Relaxed point defects in YSr6Pd17 (R3m)

Each is one defect in a periodic cell, named by the atoms that it adds and removes. Nearby atoms may have rearranged, and its site needn't be the most stable one. Unless it was free, the lattice is the bulk crystal's, which may come from another functional.

One Pd vacancy (Pd33Sr12Y2), relaxed in r2SCAN:
47
Lattice="5.4861 9.5023 0 5.4861 -9.5023 0 21.9445 12.6697 -9.0193" pbc="T T T"
Pd 23.322 5.54 -7.335
Pd 21.945 7.925 -7.335
Pd 27.431 7.946 -7.332
Pd 20.554 10.315 -7.296
Pd 23.335 10.315 -7.296
Pd 26.083 10.281 -7.332
Pd 28.779 10.281 -7.332
Pd 19.211 12.643 -7.296
Pd 24.678 12.643 -7.296
Pd 26.054 15.042 -7.335
Pd 20.601 15.051 -7.296
Pd 23.288 15.051 -7.296
Y 21.945 12.67 -6.278
Sr 21.945 3.431 -5.551
Sr 19.43 7.787 -5.551
Sr 24.459 7.787 -5.551
Pd 16.458 0.062 -5.066
Pd 13.769 4.72 -5.066
Pd 19.148 4.72 -5.066
Pd 16.458 9.502 -5.106
Sr 13.762 1.61 -4.475
Sr 19.155 1.61 -4.475
Sr 16.458 6.281 -4.475
Pd 10.972 6.335 -4.255
Pd 12.364 -0.804 -2.891
Pd 10.972 1.607 -2.891
Pd 15.067 8.699 -2.891
Pd 9.61 4.006 -2.815
Pd 12.335 4.006 -2.815
Pd 15.101 3.951 -2.813
Pd 8.274 6.319 -2.815
Pd 13.67 6.319 -2.815
Pd 9.637 8.679 -2.815
Pd 12.308 8.679 -2.815
Pd 10.972 11.103 -2.813
Pd 12.329 13.453 -2.813
Y 10.972 6.335 -1.497
Sr 10.972 -2.713 -0.977
Sr 8.623 1.356 -0.977
Sr 13.322 1.356 -0.977
Pd 5.486 -6.198 -0.556
Pd 2.861 -1.652 -0.556
Pd 8.111 -1.652 -0.556
Pd 5.486 3.167 -0.576
Sr 5.486 0.051 -0.029
Sr 2.787 4.726 -0.029
Sr 8.185 4.726 -0.029
